Relaxed structures: Ge/Si0.28125Ge0.71875 on Si0.75Ge0.25(110)

Each layer is strained to the substrate's lattice, and an alloy is one quasirandom cell.

Bulk Si0.28125Ge0.71875, strained in its (110) plane (23 Ge and 9 Si atoms), relaxed in r2SCAN+rVV10:
32
Lattice="7.7584 0 0 0 10.972 0 0 0 7.9632" pbc="T T T"
Si 7.736 0.035 0.999
Ge 1.932 4.071 1.027
Si 5.826 4.096 1.001
Ge 3.904 5.463 1
Ge 7.733 5.497 1.027
Ge 1.901 9.616 0.999
Si 5.854 9.623 1.002
Ge 3.901 10.959 1.002
Si 0.012 1.356 2.958
Ge 3.866 1.353 3.008
Si 1.915 2.705 2.985
Ge 5.845 2.741 2.958
Ge 3.893 6.86 2.98
Si 7.745 6.863 2.986
Ge 1.911 8.228 2.983
Ge 5.849 8.282 2.986
Ge 1.921 4.069 4.945
Ge 7.757 5.519 4.944
Ge 7.731 0.046 4.974
Ge 5.834 4.09 4.973
Ge 3.878 5.481 4.973
Ge 1.953 9.619 4.973
Si 5.809 9.624 4.97
Si 3.906 10.965 4.97
Ge 3.891 1.336 6.945
Si 7.748 1.337 6.997
Ge 1.909 2.716 6.968
Ge 5.851 2.749 6.997
Ge 3.889 6.853 6.975
Ge 7.75 6.851 6.967
Ge 1.936 8.249 6.971
Ge 5.824 8.3 6.967

A superlattice of the two layers (110 Ge and 18 Si atoms), relaxed in r2SCAN:
128
Lattice="7.7584 0 0 0 10.972 0 0 0 32.1556" pbc="T T T"
Ge 3.88 0.02 1.023
Ge 7.758 0.036 0.99
Ge 1.939 4.09 1.007
Ge 5.82 4.089 1.023
Ge 3.881 5.501 1.02
Ge 7.756 5.505 1.015
Ge 1.937 9.59 1.032
Ge 5.821 9.587 1.011
Ge 0 1.354 3.037
Ge 3.879 1.358 3.048
Ge 1.938 2.767 3.046
Ge 0.001 6.836 3.048
Ge 3.878 6.839 3.047
Ge 5.821 8.247 3.04
Ge 5.82 2.763 3.055
Ge 1.937 8.249 3.053
Ge 0 0.019 5.07
Ge 3.879 0.02 5.075
Ge 1.94 4.098 5.078
Ge 5.819 4.098 5.082
Ge 0 5.506 5.079
Ge 3.879 5.508 5.079
Ge 1.94 9.582 5.08
Ge 5.819 9.582 5.072
Ge 0 1.353 7.104
Ge 3.88 1.354 7.105
Ge 1.94 2.762 7.107
Ge 5.819 2.763 7.109
Ge 0 6.841 7.108
Ge 3.88 6.842 7.108
Ge 1.939 8.249 7.108
Ge 5.819 8.251 7.106
Ge 0 0.022 9.14
Ge 3.879 0.02 9.135
Ge 1.939 4.097 9.137
Ge 5.819 4.097 9.139
Ge 0 5.506 9.137
Ge 3.879 5.505 9.136
Ge 1.939 9.585 9.135
Ge 5.819 9.584 9.139
Ge 0 1.356 11.174
Ge 3.879 1.354 11.164
Ge 1.94 2.766 11.171
Ge 5.818 2.763 11.168
Ge 0.001 6.841 11.165
Ge 3.878 6.839 11.164
Ge 5.818 8.248 11.171
Ge 1.94 8.251 11.162
Ge 3.882 0.024 13.194
Ge 7.756 0.02 13.207
Ge 1.939 4.099 13.204
Ge 5.819 4.096 13.197
Ge 3.882 5.512 13.198
Ge 7.755 5.506 13.193
Ge 1.94 9.585 13.189
Ge 5.818 9.581 13.204
Ge 3.887 1.361 15.223
Ge 1.931 2.752 15.229
Ge 5.827 2.78 15.24
Ge 3.887 6.848 15.228
Ge 7.752 6.834 15.223
Ge 1.933 8.243 15.21
Ge 7.75 1.337 15.254
Ge 5.827 8.273 15.256
Si 5.827 4.102 17.221
Ge 3.903 5.465 17.224
Ge 1.903 9.609 17.211
Si 5.854 9.619 17.235
Ge 3.902 10.957 17.223
Si 7.737 0.018 17.25
Ge 1.932 4.076 17.264
Ge 7.734 5.497 17.256
Ge 3.866 1.349 19.232
Si 0.012 1.352 19.191
Si 1.915 2.698 19.21
Ge 5.845 2.737 19.173
Ge 3.894 6.861 19.204
Si 7.744 6.866 19.21
Ge 1.912 8.227 19.202
Ge 5.848 8.283 19.219
Ge 7.73 0.045 21.204
Ge 1.921 4.067 21.166
Ge 5.835 4.087 21.19
Ge 3.878 5.478 21.194
Ge 7.757 5.518 21.165
Ge 1.953 9.62 21.194
Si 5.808 9.625 21.198
Si 3.907 10.965 21.195
Ge 3.891 1.335 23.169
Si 7.747 1.336 23.221
Ge 1.908 2.714 23.191
Ge 5.851 2.748 23.217
Ge 3.889 6.85 23.197
Ge 7.749 6.849 23.189
Ge 1.936 8.248 23.193
Ge 5.823 8.299 23.19
Si 7.735 0.033 25.181
Ge 1.931 4.07 25.212
Si 5.827 4.094 25.184
Ge 3.905 5.461 25.187
Ge 7.732 5.495 25.213
Ge 1.901 9.615 25.186
Si 5.855 9.622 25.185
Ge 3.902 10.958 25.189
Si 0.012 1.353 27.134
Ge 5.847 2.739 27.139
Ge 3.866 1.352 27.195
Si 1.913 2.7 27.164
Ge 3.894 6.86 27.166
Si 7.743 6.861 27.171
Ge 1.909 8.225 27.172
Ge 5.85 8.282 27.167
Ge 7.733 0.046 29.147
Ge 1.92 4.066 29.119
Ge 0.002 5.518 29.13
Si 5.809 9.626 29.146
Ge 5.835 4.089 29.155
Ge 3.875 5.472 29.154
Ge 1.952 9.618 29.162
Si 3.904 10.96 29.154
Ge 3.884 1.327 31.13
Ge 1.916 2.723 31.147
Ge 5.815 8.276 31.119
Si 7.756 1.351 31.153
Ge 5.844 2.729 31.165
Ge 3.882 6.843 31.155
Ge 7.755 6.857 31.152
Ge 1.942 8.255 31.168
